Relaxed structures from a DFT study of these cases:
- WCl5 adsorbed on a full inhibitor layer of acetylacetone (enol) (bound by Hacac → C5H7O2* + ½ H2; 2.7 per nm²) on bare W(110)
- the reaction WCl5 → WCl4* + Cl* at a full inhibitor layer of acetylacetone (enol) (bound by Hacac → C5H7O2* + ½ H2; 2.7 per nm²) on bare W(110)
- the reaction [C5H7O2]* + WCl5 → Cl* + [C5H7O2]WCl4* at a full inhibitor layer of acetylacetone (enol) (bound by Hacac → C5H7O2* + ½ H2; 2.7 per nm²) on bare W(110)
- WCl5 adsorbed on a full inhibitor layer of acetylacetone (enol) (bound by Hacac → C5H7O2* + ½ H2; 2.7 per nm²), less one molecule per cell, on bare W(110)
- the reaction WCl5 → WCl4* + Cl* at a full inhibitor layer of acetylacetone (enol) (bound by Hacac → C5H7O2* + ½ H2; 2.7 per nm²), less one molecule per cell, on bare W(110)

They can include metastable forms and reference structures, such as a clean host or a free molecule. Learned potentials proposed many of the starting structures, and made any amorphous part.

A slab (C20Cl5H28O8W85, net moment 1.6 μB), relaxed in r2SCAN+rVV10 with the first 42 atoms held:
146
Lattice="12.9382 0 0 -5.9863 11.47 0 0 0 27.5" pbc="T T F"
W 3.862 0.273 6
W 11.586 0.819 6
W 6.373 1.365 6
W 1.159 1.912 6
W 8.883 2.458 6
W 3.669 3.004 6
W -1.545 3.55 6
W 6.179 4.096 6
W 0.965 4.643 6
W 8.69 5.189 6
W 3.476 5.735 6
W -1.738 6.281 6
W 5.986 6.827 6
W 0.772 7.374 6
W 8.497 7.92 6
W 3.283 8.466 6
W -1.931 9.012 6
W 5.793 9.558 6
W 0.579 10.104 6
W -4.635 10.651 6
W 3.09 11.197 6
W 0 0 8.235
W 7.724 0.546 8.235
W 2.51 1.092 8.235
W 10.235 1.639 8.235
W 5.021 2.185 8.235
W -0.193 2.731 8.235
W 7.531 3.277 8.235
W 2.317 3.823 8.235
W 10.042 4.37 8.235
W 4.828 4.916 8.235
W -0.386 5.462 8.235
W 7.338 6.008 8.235
W 2.124 6.554 8.235
W -3.09 7.101 8.235
W 4.635 7.647 8.235
W -0.579 8.193 8.235
W 7.145 8.739 8.235
W 1.931 9.285 8.235
W -3.283 9.832 8.235
W 4.441 10.378 8.235
W -0.772 10.924 8.235
W 8.669 5.19 10.447
W 0.754 7.375 10.431
W -1.922 8.994 10.449
W 5.783 9.56 10.442
W 3.101 11.186 10.45
W 3.839 0.276 10.463
W 11.6 0.825 10.451
W 6.365 1.345 10.517
W 1.152 1.895 10.499
W 8.86 2.455 10.463
W 3.655 3.008 10.466
W -1.542 3.527 10.497
W 6.163 4.062 10.494
W 0.946 4.642 10.463
W 3.476 5.713 10.512
W -1.752 6.256 10.464
W 5.981 6.819 10.47
W 8.515 7.92 10.493
W 3.269 8.441 10.459
W 0.598 10.114 10.482
W -4.638 10.629 10.517
W 4.44 10.299 12.533
W 2.507 1.043 12.613
W 7.556 3.257 12.628
W -0.385 5.473 12.614
W 7.357 5.962 12.6
W 2.056 6.565 12.647
W -0.571 8.148 12.568
W -0.823 10.885 12.638
W 7.86 0.511 12.707
W 10.203 1.597 12.656
W -0.135 2.769 12.734
W 2.267 3.792 12.718
W 9.976 4.357 12.68
W 4.913 4.95 12.721
W -3.092 7.09 12.681
W 4.669 7.62 12.677
W 7.046 8.685 12.66
W 1.897 9.275 12.673
W -3.173 9.792 12.728
W 4.964 2.101 12.82
W 6.897 11.38 12.837
O 11.962 1.481 14.128
O 4.099 3.72 14.144
O 7.46 1.894 14.229
O -0.677 4.182 14.246
O -3.689 11.167 14.237
O 4.51 6.381 14.328
O -3.559 8.421 14.294
O 1.487 10.637 14.299
C 2.341 5.304 14.629
C 3.133 6.547 14.642
C 0.108 10.68 14.647
C 10.668 1.615 14.735
C 6.117 1.865 14.713
C -2.037 4.256 14.697
C 8.007 8.412 14.671
C 5.498 0.531 14.761
C 10.2 2.984 14.756
C 2.824 3.921 14.776
C -5.001 11.053 14.791
C 7.407 9.704 14.875
H 1.404 5.408 15.173
H 7.896 6.319 15.179
H 4.581 0.508 15.346
H 9.243 3.055 15.266
H -0.024 8.624 15.263
H 6.495 9.647 15.461
H 4.631 11.099 15.516
H -1.81 6.196 15.577
C 7.649 7.3 15.616
H 3.388 8.453 15.604
C -0.293 9.623 15.634
H 0.799 1.508 15.723
H 6.25 3.754 15.738
C 10.311 0.64 15.805
H 6.581 7.311 15.833
C 2.958 7.47 15.817
H -1.372 9.64 15.789
H 9.226 0.63 15.92
C -2.164 5.2 15.854
C 0.811 0.456 15.995
H 2.92 2.179 16.023
C 6.046 2.702 15.959
C 2.658 3.235 16.085
H 1.902 7.603 16.051
H 9.734 5.286 16.168
H 5.077 2.625 16.44
H 1.618 3.313 16.402
H 12.82 0.216 16.506
H 8.21 7.406 16.553
H 0.207 9.773 16.599
H 1.623 0.263 16.701
H 6.796 2.336 16.67
H -1.578 4.844 16.709
H 3.458 7.055 16.7
H 10.761 0.894 16.77
H 3.274 3.714 16.854
Cl 3.967 0.2 18.091
Cl -1.874 7.671 18.062
Cl -4.458 9.544 18.485
W -2.179 9.646 19.129
Cl 0.125 9.74 19.548
Cl -2.7 9.6 21.294

A slab (C20Cl5H28O8W85), relaxed in r2SCAN+rVV10 with the first 42 atoms held:
146
Lattice="12.9382 0 0 -5.9863 11.47 0 0 0 27.5" pbc="T T F"
W 3.862 0.273 6
W 11.586 0.819 6
W 6.373 1.365 6
W 1.159 1.912 6
W 8.883 2.458 6
W 3.669 3.004 6
W -1.545 3.55 6
W 6.179 4.096 6
W 0.965 4.643 6
W 8.69 5.189 6
W 3.476 5.735 6
W -1.738 6.281 6
W 5.986 6.827 6
W 0.772 7.374 6
W 8.497 7.92 6
W 3.283 8.466 6
W -1.931 9.012 6
W 5.793 9.558 6
W 0.579 10.104 6
W -4.635 10.651 6
W 3.09 11.197 6
W 0 0 8.235
W 7.724 0.546 8.235
W 2.51 1.092 8.235
W 10.235 1.639 8.235
W 5.021 2.185 8.235
W -0.193 2.731 8.235
W 7.531 3.277 8.235
W 2.317 3.823 8.235
W 10.042 4.37 8.235
W 4.828 4.916 8.235
W -0.386 5.462 8.235
W 7.338 6.008 8.235
W 2.124 6.554 8.235
W -3.09 7.101 8.235
W 4.635 7.647 8.235
W -0.579 8.193 8.235
W 7.145 8.739 8.235
W 1.931 9.285 8.235
W -3.283 9.832 8.235
W 4.441 10.378 8.235
W -0.772 10.924 8.235
W 3.856 0.301 10.445
W 11.585 0.82 10.443
W 0.75 7.355 10.444
W -1.915 8.994 10.44
W 3.099 11.188 10.428
W 6.368 1.35 10.505
W 1.151 1.899 10.464
W 8.86 2.468 10.46
W 3.662 3.001 10.47
W -1.551 3.525 10.482
W 6.151 4.08 10.51
W 0.945 4.647 10.478
W 8.664 5.198 10.471
W 3.473 5.727 10.504
W -1.761 6.254 10.471
W 5.984 6.831 10.491
W 8.496 7.901 10.522
W 3.26 8.431 10.477
W 5.805 9.549 10.455
W 0.599 10.107 10.475
W -4.622 10.633 10.482
W 4.446 10.347 12.501
W 2.509 1.021 12.643
W -0.188 2.719 12.644
W 7.53 3.172 12.612
W -0.423 5.443 12.633
W -0.597 8.125 12.588
W 1.847 9.237 12.622
W -3.179 9.867 12.636
W -0.795 10.883 12.628
W 7.873 0.506 12.694
W 10.185 1.594 12.67
W 2.255 3.685 12.703
W 9.994 4.336 12.746
W 4.837 4.938 12.747
W 7.234 5.954 12.722
W -3.041 7.163 12.694
W 4.669 7.694 12.735
W 6.946 11.44 12.729
W 4.996 2.118 12.847
W 2.016 6.538 12.754
W 7.093 8.767 12.778
O 3.792 6.361 14.049
O -3.982 8.576 13.981
O 11.992 1.429 14.106
O 3.993 3.66 14.115
O 7.519 1.862 14.259
O -0.453 4.022 14.26
O 1.522 10.62 14.262
O -3.387 11.265 14.328
Cl 9.006 5.822 14.445
C 2.012 5.027 14.631
C 0.148 10.65 14.62
C -4.749 11.432 14.635
C 5.513 0.515 14.675
C 10.699 1.573 14.724
C 6.181 1.837 14.749
C 10.3 2.98 14.685
C -1.76 4.144 14.724
Cl 4.272 9.147 14.687
C 7.368 10.176 14.657
C 2.723 3.748 14.805
C 2.546 6.377 14.784
Cl 6.091 5.407 14.918
H 1.067 4.93 15.15
C 8.084 8.926 15.172
H 4.605 0.486 15.275
H 9.389 3.118 15.262
W 6.271 7.791 15.269
H 6.504 10.375 15.286
H 0.132 8.647 15.393
H 1.031 1.894 15.559
C -0.174 9.655 15.698
C 1.031 0.844 15.835
H -1.411 6.002 15.781
H -1.241 9.642 15.907
H 4.819 11.26 15.937
C 10.427 0.807 15.973
C -1.727 4.973 15.987
H 9.345 0.749 16.111
C 6.201 2.434 16.135
C 2.509 7.013 16.14
H 2.499 8.099 16.13
C 2.841 3.256 16.211
H 6.806 3.338 16.166
H -3.253 9.956 16.156
H 0.089 0.621 16.33
H 3.21 2.234 16.269
C -3.922 9.115 16.344
H 5.211 2.673 16.506
H 10.263 4.996 16.52
H -3.334 8.214 16.511
H 1.833 0.654 16.552
H -0.981 4.514 16.648
H 1.594 6.672 16.632
H 0.365 9.908 16.621
H 1.882 3.313 16.721
H 3.537 3.916 16.743
H 10.86 1.303 16.85
H 6.652 1.705 16.82
H 3.355 6.682 16.755
Cl 7.541 6.602 17.028
H -4.505 9.304 17.246
Cl 5.645 8.996 17.282

A slab (C20Cl5H28O8W85, net moment 1.5 μB), relaxed in r2SCAN+rVV10 with the first 42 atoms held:
146
Lattice="12.9382 0 0 -5.9863 11.47 0 0 0 27.5" pbc="T T F"
W 3.862 0.273 6
W 11.586 0.819 6
W 6.373 1.365 6
W 1.159 1.912 6
W 8.883 2.458 6
W 3.669 3.004 6
W -1.545 3.55 6
W 6.179 4.096 6
W 0.965 4.643 6
W 8.69 5.189 6
W 3.476 5.735 6
W -1.738 6.281 6
W 5.986 6.827 6
W 0.772 7.374 6
W 8.497 7.92 6
W 3.283 8.466 6
W -1.931 9.012 6
W 5.793 9.558 6
W 0.579 10.104 6
W -4.635 10.651 6
W 3.09 11.197 6
W 0 0 8.235
W 7.724 0.546 8.235
W 2.51 1.092 8.235
W 10.235 1.639 8.235
W 5.021 2.185 8.235
W -0.193 2.731 8.235
W 7.531 3.277 8.235
W 2.317 3.823 8.235
W 10.042 4.37 8.235
W 4.828 4.916 8.235
W -0.386 5.462 8.235
W 7.338 6.008 8.235
W 2.124 6.554 8.235
W -3.09 7.101 8.235
W 4.635 7.647 8.235
W -0.579 8.193 8.235
W 7.145 8.739 8.235
W 1.931 9.285 8.235
W -3.283 9.832 8.235
W 4.441 10.378 8.235
W -0.772 10.924 8.235
W 11.594 0.843 10.424
W 8.66 5.194 10.437
W 0.762 7.371 10.433
W 3.842 0.277 10.477
W 6.369 1.349 10.519
W 1.17 1.905 10.474
W 8.854 2.466 10.455
W 3.666 2.996 10.479
W -1.543 3.542 10.471
W 6.17 4.085 10.501
W 0.952 4.643 10.472
W 3.485 5.711 10.51
W -1.747 6.282 10.456
W 5.989 6.841 10.489
W 8.497 7.921 10.491
W 3.267 8.442 10.458
W -1.917 9.004 10.457
W 5.792 9.561 10.455
W 0.591 10.102 10.498
W -4.637 10.638 10.492
W 3.1 11.187 10.451
W 4.404 10.296 12.52
W 10.229 1.61 12.643
W 7.564 3.258 12.63
W 10.052 4.359 12.606
W 2.062 6.559 12.628
W -3.106 7.047 12.588
W -0.584 8.166 12.632
W 7.883 0.526 12.706
W 2.517 0.98 12.686
W -0.13 2.755 12.664
W 2.31 3.731 12.715
W 4.91 4.99 12.704
W -0.385 5.428 12.66
W 7.382 5.986 12.725
W 4.657 7.652 12.667
W 1.88 9.269 12.689
W -3.213 9.784 12.684
W -0.773 10.927 12.669
W 6.9 11.458 12.663
W 4.984 2.129 12.808
W 7.088 8.742 12.779
O 11.972 1.509 14.106
O 4.144 3.74 14.123
O 7.575 1.945 14.254
O -0.364 4.11 14.299
O 4.436 6.414 14.324
O 1.509 10.689 14.299
O -3.464 11.11 14.364
Cl -2.249 8.199 14.549
C 10.32 3.151 14.602
C -1.72 4.319 14.624
C 2.317 5.264 14.574
C 3.051 6.536 14.628
C 7.117 10.325 14.566
C 5.533 0.665 14.668
C 10.698 1.737 14.712
C 6.224 1.97 14.688
C 0.139 10.776 14.691
C -4.79 11.343 14.699
C 2.874 3.914 14.781
C 7.036 8.879 14.994
H 6.2 10.775 14.953
H 1.374 5.314 15.111
H 9.402 3.343 15.154
H 4.889 9.026 15.187
H 4.631 0.669 15.278
Cl 7.649 5.707 15.292
H 1.151 1.854 15.557
H 2.971 8.457 15.646
H -1.16 6.07 15.726
C 5.744 8.63 15.744
H 6.023 3.833 15.803
C -1.808 5.197 15.829
C 2.763 7.401 15.828
H 5.537 7.561 15.836
O 8.076 8.488 15.831
H 0.154 8.926 15.784
H 4.484 11.335 15.751
C 1.064 0.815 15.862
C 10.333 0.936 15.915
C -0.108 9.974 15.935
C 6.112 2.762 15.966
H -2.824 5.535 15.982
H 9.27 1.092 16.109
H 1.706 7.314 16.078
H 3.178 2.365 16.246
C 2.869 3.406 16.184
H -1.15 10.034 16.245
H 0.111 0.684 16.368
H 1.857 0.578 16.577
H 5.267 2.43 16.563
H 7.021 2.588 16.552
H 1.871 3.501 16.61
H -1.49 4.637 16.717
H 3.349 7.068 16.694
H 5.766 9.12 16.729
H 0.518 10.374 16.742
H 10.894 1.239 16.806
H 3.554 4.015 16.786
W 7.689 7.328 17.251
Cl 5.946 6.097 18.065
Cl 9.523 6.519 18.267
Cl 7.496 9.001 18.841

A slab (C20Cl5H28O8W85, net moment 1.4 μB), relaxed in r2SCAN+rVV10 with the first 42 atoms held:
146
Lattice="12.9382 0 0 -5.9863 11.47 0 0 0 27.5" pbc="T T F"
W 3.862 0.273 6
W 11.586 0.819 6
W 6.373 1.365 6
W 1.159 1.912 6
W 8.883 2.458 6
W 3.669 3.004 6
W -1.545 3.55 6
W 6.179 4.096 6
W 0.965 4.643 6
W 8.69 5.189 6
W 3.476 5.735 6
W -1.738 6.281 6
W 5.986 6.827 6
W 0.772 7.374 6
W 8.497 7.92 6
W 3.283 8.466 6
W -1.931 9.012 6
W 5.793 9.558 6
W 0.579 10.104 6
W -4.635 10.651 6
W 3.09 11.197 6
W 0 0 8.235
W 7.724 0.546 8.235
W 2.51 1.092 8.235
W 10.235 1.639 8.235
W 5.021 2.185 8.235
W -0.193 2.731 8.235
W 7.531 3.277 8.235
W 2.317 3.823 8.235
W 10.042 4.37 8.235
W 4.828 4.916 8.235
W -0.386 5.462 8.235
W 7.338 6.008 8.235
W 2.124 6.554 8.235
W -3.09 7.101 8.235
W 4.635 7.647 8.235
W -0.579 8.193 8.235
W 7.145 8.739 8.235
W 1.931 9.285 8.235
W -3.283 9.832 8.235
W 4.441 10.378 8.235
W -0.772 10.924 8.235
W 8.658 5.194 10.441
W 0.765 7.369 10.433
W 3.105 11.184 10.446
W 3.844 0.268 10.479
W 11.592 0.844 10.455
W 6.372 1.35 10.511
W 1.167 1.903 10.456
W 8.851 2.47 10.453
W 3.675 3.004 10.454
W -1.551 3.545 10.476
W 6.165 4.086 10.497
W 0.946 4.647 10.461
W 3.49 5.719 10.504
W -1.754 6.284 10.457
W 5.988 6.84 10.488
W 8.509 7.936 10.505
W 3.27 8.441 10.464
W -1.92 9.008 10.464
W 5.801 9.559 10.46
W 0.589 10.099 10.497
W -4.633 10.638 10.519
W 4.419 10.335 12.54
W 2.499 1.067 12.604
W 10.217 1.623 12.647
W 7.551 3.257 12.639
W 10.05 4.342 12.616
W -0.381 5.422 12.649
W -3.103 7.044 12.596
W -0.566 8.162 12.608
W 7.881 0.55 12.701
W -0.089 2.711 12.68
W 2.295 3.759 12.651
W 4.872 4.988 12.708
W 7.384 5.99 12.695
W 2.057 6.544 12.653
W 4.659 7.671 12.658
W 1.9 9.266 12.676
W -0.785 10.915 12.665
W 6.843 11.448 12.666
W 5.007 2.134 12.792
W 7.058 8.768 12.781
W -3.24 9.806 12.844
O 4.128 3.7 14.149
O -0.6 1.534 14.307
O 7.579 1.951 14.287
O -0.316 4.128 14.273
O 4.335 6.422 14.295
O 1.507 10.695 14.257
O -3.474 11.445 14.337
C 10.44 3.063 14.53
Cl -2.131 8.141 14.547
C 5.529 0.651 14.635
C -1.677 4.304 14.582
C 7.369 10.23 14.597
C 10.984 1.685 14.694
C 6.216 1.961 14.689
C 2.835 3.822 14.732
C 2.304 5.167 14.701
C 2.951 6.469 14.666
C 0.148 10.77 14.677
C -4.136 10.382 14.905
C 6.758 8.932 15.01
H 6.741 11.051 14.977
H 9.529 3.159 15.119
H 4.669 9.545 15.091
H 4.628 0.648 15.244
H 1.345 5.191 15.207
Cl 7.618 5.439 15.169
H 2.788 8.435 15.57
H 2.854 1.904 15.682
C 5.414 9.01 15.689
C -1.801 5.129 15.827
H -1.143 6 15.773
C 2.615 7.386 15.813
H 5.025 7.998 15.821
O 7.588 8.167 15.825
H 0.246 8.935 15.78
C 2.531 2.925 15.886
H 5.962 3.779 15.856
C -0.033 9.976 15.936
C 10.618 0.994 15.97
C 6.028 2.705 15.985
H 1.451 2.906 16.04
H -2.819 5.47 15.973
H 1.554 7.269 16.033
H 4.919 11.417 15.955
H 9.538 1.046 16.117
H -1.057 10.011 16.296
C -3.674 10.192 16.336
H 5.125 2.373 16.493
H 6.883 2.49 16.636
H -3.276 9.206 16.566
H -2.911 10.938 16.558
H -1.506 4.531 16.698
H 3.174 7.127 16.718
H 5.503 9.484 16.672
H 0.621 10.395 16.71
H 11.113 1.473 16.824
H 3.012 3.285 16.803
H -4.517 10.356 17.014
W 7.199 6.904 17.127
Cl 5.307 5.75 17.618
Cl 8.968 6.008 18.203
Cl 6.857 8.439 18.839

A slab (C15Cl5H21O6W85, net moment 0.7 μB), relaxed in r2SCAN+rVV10 with the first 42 atoms held:
132
Lattice="12.9382 0 0 -5.9863 11.47 0 0 0 25" pbc="T T F"
W 3.862 0.273 6
W 11.586 0.819 6
W 6.373 1.365 6
W 1.159 1.912 6
W 8.883 2.458 6
W 3.669 3.004 6
W -1.545 3.55 6
W 6.179 4.096 6
W 0.965 4.643 6
W 8.69 5.189 6
W 3.476 5.735 6
W -1.738 6.281 6
W 5.986 6.827 6
W 0.772 7.374 6
W 8.497 7.92 6
W 3.283 8.466 6
W -1.931 9.012 6
W 5.793 9.558 6
W 0.579 10.104 6
W -4.635 10.651 6
W 3.09 11.197 6
W 0 0 8.235
W 7.724 0.546 8.235
W 2.51 1.092 8.235
W 10.235 1.639 8.235
W 5.021 2.185 8.235
W -0.193 2.731 8.235
W 7.531 3.277 8.235
W 2.317 3.823 8.235
W 10.042 4.37 8.235
W 4.828 4.916 8.235
W -0.386 5.462 8.235
W 7.338 6.008 8.235
W 2.124 6.554 8.235
W -3.09 7.101 8.235
W 4.635 7.647 8.235
W -0.579 8.193 8.235
W 7.145 8.739 8.235
W 1.931 9.285 8.235
W -3.283 9.832 8.235
W 4.441 10.378 8.235
W -0.772 10.924 8.235
W 8.679 5.203 10.442
W 0.756 7.37 10.445
W -1.93 8.985 10.446
W 3.844 0.283 10.455
W 11.595 0.828 10.451
W 6.375 1.342 10.492
W 1.157 1.898 10.51
W 8.873 2.462 10.456
W 3.675 3.011 10.471
W -1.528 3.532 10.517
W 6.185 4.072 10.466
W 0.971 4.646 10.494
W 3.47 5.724 10.464
W -1.762 6.251 10.473
W 5.979 6.811 10.48
W 8.491 7.916 10.514
W 3.262 8.432 10.463
W 5.777 9.562 10.452
W 0.6 10.107 10.465
W -4.645 10.63 10.52
W 3.097 11.191 10.453
W -0.612 8.14 12.535
W 4.412 10.339 12.531
W 2.556 1.096 12.606
W 7.569 3.29 12.557
W -0.373 5.473 12.647
W -0.834 10.849 12.628
W 7.825 0.55 12.719
W 10.185 1.607 12.673
W -0.135 2.785 12.734
W 2.387 3.817 12.748
W 9.965 4.363 12.692
W 4.865 4.884 12.663
W 7.3 6.026 12.682
W 2.048 6.561 12.71
W -3.14 7.089 12.697
W 4.554 7.65 12.699
W 7.03 8.705 12.696
W 1.874 9.288 12.65
W -3.181 9.819 12.697
W 5.02 2.097 12.781
W 6.895 11.394 12.835
O 11.971 1.495 14.144
O 7.123 1.937 14.123
O -0.745 4.176 14.231
O 1.299 10.658 14.226
O -3.559 11.219 14.232
O -3.525 8.514 14.283
C 5.262 0.504 14.655
C 10.675 1.605 14.745
C -2.095 4.25 14.714
C 8.053 8.53 14.699
C 7.404 9.864 14.712
C -0.063 10.667 14.662
C -4.896 11.195 14.711
C 5.829 1.862 14.788
C 10.162 2.959 14.754
Cl 6.143 5.261 14.827
W 3.639 5.775 14.841
Cl 1.448 6.7 15.148
Cl 4.49 8.042 15.146
H 4.314 0.436 15.184
Cl 2.465 3.665 15.201
H 9.202 3.006 15.264
H 6.532 9.831 15.36
H -0.062 8.69 15.503
H 4.653 11.084 15.53
H -1.886 6.169 15.658
C 10.35 0.628 15.825
H 1.138 1.593 15.794
H 8.286 6.703 15.791
C -0.365 9.703 15.766
C -2.189 5.15 15.911
C 7.891 7.706 15.944
C 0.973 0.532 15.973
H 9.27 0.622 15.981
H -1.439 9.698 15.96
C 5.862 2.394 16.191
H 6.457 3.299 16.271
H 9.723 5.173 16.278
H 6.85 7.629 16.252
H -0.007 0.409 16.425
H 4.853 2.632 16.531
H 1.724 0.18 16.69
H -1.541 4.782 16.716
H 8.464 8.182 16.749
H 0.162 9.985 16.685
H 10.835 0.878 16.775
H 6.284 1.639 16.865
Cl 3.948 5.636 17.235

A slab (C15Cl5H21O6W85), relaxed in r2SCAN+rVV10 with the first 42 atoms held:
132
Lattice="12.9382 0 0 -5.9863 11.47 0 0 0 25" pbc="T T F"
W 3.862 0.273 6
W 11.586 0.819 6
W 6.373 1.365 6
W 1.159 1.912 6
W 8.883 2.458 6
W 3.669 3.004 6
W -1.545 3.55 6
W 6.179 4.096 6
W 0.965 4.643 6
W 8.69 5.189 6
W 3.476 5.735 6
W -1.738 6.281 6
W 5.986 6.827 6
W 0.772 7.374 6
W 8.497 7.92 6
W 3.283 8.466 6
W -1.931 9.012 6
W 5.793 9.558 6
W 0.579 10.104 6
W -4.635 10.651 6
W 3.09 11.197 6
W 0 0 8.235
W 7.724 0.546 8.235
W 2.51 1.092 8.235
W 10.235 1.639 8.235
W 5.021 2.185 8.235
W -0.193 2.731 8.235
W 7.531 3.277 8.235
W 2.317 3.823 8.235
W 10.042 4.37 8.235
W 4.828 4.916 8.235
W -0.386 5.462 8.235
W 7.338 6.008 8.235
W 2.124 6.554 8.235
W -3.09 7.101 8.235
W 4.635 7.647 8.235
W -0.579 8.193 8.235
W 7.145 8.739 8.235
W 1.931 9.285 8.235
W -3.283 9.832 8.235
W 4.441 10.378 8.235
W -0.772 10.924 8.235
W 3.832 0.274 10.45
W 0.782 7.394 10.448
W -1.916 8.984 10.443
W 5.789 9.564 10.441
W 3.093 11.191 10.439
W 11.591 0.821 10.453
W 6.361 1.359 10.511
W 1.14 1.885 10.504
W 8.859 2.471 10.469
W 3.64 3.001 10.475
W -1.533 3.531 10.496
W 6.152 4.083 10.5
W 0.96 4.647 10.488
W 8.675 5.188 10.459
W 3.479 5.726 10.497
W -1.75 6.245 10.473
W 5.997 6.816 10.457
W 8.514 7.917 10.503
W 3.282 8.445 10.457
W 0.596 10.125 10.465
W -4.637 10.625 10.521
W 4.456 10.362 12.519
W 2.529 1.04 12.616
W 10.176 1.588 12.643
W 7.543 3.285 12.624
W -0.364 5.532 12.632
W 7.3 5.973 12.634
W -0.575 8.158 12.56
W -0.816 10.875 12.61
W 7.838 0.517 12.705
W -0.154 2.764 12.738
W 2.264 3.775 12.704
W 4.867 4.975 12.664
W 2.054 6.53 12.726
W -3.113 7.068 12.672
W 4.639 7.659 12.665
W 7.017 8.703 12.683
W 1.917 9.301 12.681
W -3.152 9.781 12.706
W 5.001 2.083 12.766
W 9.992 4.353 12.752
W 6.924 11.413 12.865
O -1.015 4.185 14.066
O 12.037 1.488 14.211
O 7.434 1.902 14.219
O -3.55 11.141 14.242
O -3.552 8.423 14.273
O 1.429 10.688 14.299
Cl 3.945 3.773 14.577
Cl 3.035 8.029 14.6
C 8.013 8.432 14.643
C 0.046 10.713 14.63
C 5.439 0.571 14.699
C 10.714 1.522 14.736
C 6.101 1.882 14.722
C 10.12 2.826 14.827
C 10.676 4.167 14.78
C 7.417 9.765 14.753
C -4.877 11.089 14.758
W 2.343 5.526 15.096
H 4.507 0.564 15.262
H 9.162 2.794 15.335
H -0.097 8.693 15.337
H 7.953 6.404 15.358
H 6.533 9.742 15.386
H 4.717 10.947 15.37
C 10.375 0.458 15.731
H -2.047 6.091 15.692
C 7.682 7.412 15.696
C -0.356 9.704 15.659
H -1.433 9.744 15.825
H 9.292 0.412 15.853
H 6.352 3.666 15.923
H 6.614 7.413 15.918
H 1.551 1.314 15.978
C 6.107 2.606 16.046
Cl 1.223 3.669 15.965
C -2.306 5.067 15.97
C 1.063 0.348 16.067
H 0.043 0.513 16.407
H 9.621 5.06 16.381
Cl 0.824 6.679 16.416
H 5.158 2.532 16.572
Cl 4.126 5.991 16.619
H 8.242 7.619 16.617
H 0.164 9.886 16.608
H 10.832 0.645 16.71
H 6.874 2.142 16.677
H -1.607 4.728 16.74
H -4.399 11.225 16.825

A slab (C15Cl5H21O6W85, net moment 0.6 μB), relaxed in r2SCAN+rVV10 with the first 42 atoms held:
132
Lattice="12.9382 0 0 -5.9863 11.47 0 0 0 25" pbc="T T F"
W 3.862 0.273 6
W 11.586 0.819 6
W 6.373 1.365 6
W 1.159 1.912 6
W 8.883 2.458 6
W 3.669 3.004 6
W -1.545 3.55 6
W 6.179 4.096 6
W 0.965 4.643 6
W 8.69 5.189 6
W 3.476 5.735 6
W -1.738 6.281 6
W 5.986 6.827 6
W 0.772 7.374 6
W 8.497 7.92 6
W 3.283 8.466 6
W -1.931 9.012 6
W 5.793 9.558 6
W 0.579 10.104 6
W -4.635 10.651 6
W 3.09 11.197 6
W 0 0 8.235
W 7.724 0.546 8.235
W 2.51 1.092 8.235
W 10.235 1.639 8.235
W 5.021 2.185 8.235
W -0.193 2.731 8.235
W 7.531 3.277 8.235
W 2.317 3.823 8.235
W 10.042 4.37 8.235
W 4.828 4.916 8.235
W -0.386 5.462 8.235
W 7.338 6.008 8.235
W 2.124 6.554 8.235
W -3.09 7.101 8.235
W 4.635 7.647 8.235
W -0.579 8.193 8.235
W 7.145 8.739 8.235
W 1.931 9.285 8.235
W -3.283 9.832 8.235
W 4.441 10.378 8.235
W -0.772 10.924 8.235
W 8.68 5.204 10.435
W 0.763 7.375 10.447
W -1.929 8.986 10.447
W 3.841 0.28 10.455
W 11.588 0.826 10.453
W 6.372 1.34 10.49
W 1.153 1.898 10.508
W 8.871 2.46 10.455
W 3.669 3.004 10.471
W -1.53 3.532 10.516
W 6.185 4.069 10.457
W 0.971 4.646 10.496
W 3.47 5.722 10.462
W -1.758 6.255 10.468
W 5.988 6.808 10.467
W 8.496 7.916 10.512
W 3.268 8.441 10.477
W 5.777 9.564 10.452
W 0.598 10.11 10.469
W -4.645 10.629 10.522
W 3.096 11.194 10.462
W -0.601 8.137 12.537
W 2.551 1.083 12.613
W 7.565 3.292 12.554
W 4.863 4.872 12.633
W -0.374 5.471 12.648
W 4.42 10.37 12.561
W -0.84 10.854 12.621
W 7.809 0.563 12.723
W 10.186 1.602 12.695
W -0.131 2.787 12.738
W 2.388 3.802 12.741
W 9.961 4.371 12.664
W 7.295 6.022 12.665
W 2.035 6.536 12.721
W -3.144 7.09 12.698
W 4.546 7.621 12.675
W 7.032 8.696 12.683
W 1.875 9.278 12.69
W -3.176 9.813 12.702
W 5.013 2.102 12.771
W 6.89 11.401 12.814
O 7.114 1.955 14.127
O 11.975 1.532 14.162
O 1.259 10.695 14.224
O -3.529 11.21 14.244
O -0.691 4.198 14.258
O -3.568 8.511 14.287
Cl 3.86 9.14 14.628
C 5.24 0.533 14.655
C 10.166 3.037 14.694
C -2.053 4.31 14.684
C 8.005 8.56 14.693
C 7.382 9.906 14.676
C -0.094 10.7 14.664
C -4.88 11.225 14.68
C 10.68 1.672 14.764
C 5.817 1.886 14.781
Cl 6.127 5.305 14.813
W 3.66 5.827 14.789
H 4.289 0.473 15.179
H 9.211 3.099 15.212
Cl 2.565 3.722 15.241
Cl 1.452 6.699 15.161
H 6.499 9.898 15.312
H -0.086 8.716 15.485
H -1.839 6.229 15.629
H 1.195 1.616 15.771
H 8.177 6.755 15.832
C -0.395 9.726 15.759
H 4.787 11.289 15.833
C 0.998 0.558 15.947
C -2.174 5.217 15.873
C 7.787 7.765 15.945
C 10.41 0.836 15.969
H -1.469 9.714 15.95
H 9.33 0.779 16.126
C 5.856 2.412 16.187
H 9.725 5.265 16.199
H 6.73 7.703 16.202
H 6.38 3.36 16.26
H 0.012 0.465 16.394
H 4.841 2.552 16.558
H 1.736 0.182 16.666
H -1.565 4.839 16.703
H 0.131 9.999 16.681
H 6.359 1.684 16.836
H 8.322 8.249 16.771
H 10.867 1.266 16.868
Cl 4.165 6.591 16.975
